Relaxed structures: Fm-3m Al(100) on P4/nmm BaHfN2(001)

2 cells of Al(100) on 1 of BaHfN2(001), with [010] along [100]; the film is strained by +3.6% and +3.6% in the plane and −3.5% along its normal. The learned potential PET-MAD placed the film on the substrate, for up to three pairs of terminations. DFT then relaxed up to 6 Å on each side of the interface, with the rest of the substrate held and the rest of the film rigid, and the same atoms of each slab alone.

The interface (12 Al, 6 Ba, 6 Hf and 12 N atoms), relaxed in r2SCAN+rVV10:
36
Lattice="4.1228 0 0 0 4.1228 0 0 0 50.4" pbc="T T F"
Ba 0.004 2.057 7.179
N 2.055 4.116 7.528
Hf 2.061 4.12 9.491
N 2.062 2.059 10.214
N 0 4.122 10.212
Hf 0.001 2.061 10.924
N 0 2.061 12.902
Ba 2.061 0 13.12
Ba 0 2.061 15.651
N 2.061 0 15.869
Hf 2.061 0 17.849
N 0 0 18.563
N 2.061 2.061 18.563
Hf 0 2.061 19.278
N 0 2.061 21.258
Ba 2.061 0 21.476
Ba 0 2.061 24.007
N 2.061 0 24.225
Hf 2.061 0 26.213
N 2.061 2.062 26.882
N 0 4.121 26.882
Hf 0 2.06 27.616
N 0.004 2.086 29.566
Ba 2.051 4.059 30.065
Al 2.044 1.972 33.414
Al 4.106 4.031 33.414
Al 4.106 1.972 35.413
Al 2.045 4.033 35.42
Al 2.044 1.97 37.388
Al 4.106 4.031 37.388
Al 4.106 1.968 39.522
Al 2.044 4.03 39.522
Al 2.046 1.967 41.472
Al 4.107 4.029 41.472
Al 4.106 1.967 43.442
Al 2.045 4.028 43.442

The slab of P4/nmm BaHfN2(001) alone (6 Ba, 6 Hf and 12 N atoms), relaxed in r2SCAN+rVV10:
24
Lattice="4.1228 0 0 0 4.1228 0 0 0 35.84" pbc="T T F"
Ba 0.004 2.057 6.534
N 2.055 4.116 6.883
Hf 2.061 4.12 8.847
N 2.062 2.059 9.569
N 0 4.122 9.567
Hf 0.001 2.061 10.279
N 0 2.061 12.257
Ba 2.061 0 12.475
Ba 0 2.061 15.007
N 2.061 0 15.224
Hf 2.061 0 17.204
N 0 0 17.919
N 2.061 2.061 17.919
Hf 0 2.061 18.633
N 0 2.061 20.613
Ba 2.061 0 20.831
Ba 0 2.061 23.362
N 2.061 0 23.58
Hf 2.061 4.122 25.555
N 2.062 2.06 26.266
N 0 4.122 26.266
Hf 0 2.06 26.984
N 4.12 2.054 28.946
Ba 2.065 0.008 29.233

The strained slab of Fm-3m Al(100) alone (12 Al atoms), relaxed in r2SCAN+rVV10:
12
Lattice="4.1228 0 0 0 4.1228 0 0 0 23.04" pbc="T T F"
Al 2.042 1.971 6.398
Al 4.103 4.032 6.398
Al 4.103 1.971 8.4
Al 2.042 4.032 8.4
Al 2.042 1.971 10.377
Al 4.103 4.032 10.377
Al 4.103 1.971 12.499
Al 2.041 4.032 12.499
Al 2.043 1.97 14.449
Al 4.104 4.031 14.449
Al 4.104 1.969 16.419
Al 2.042 4.03 16.419
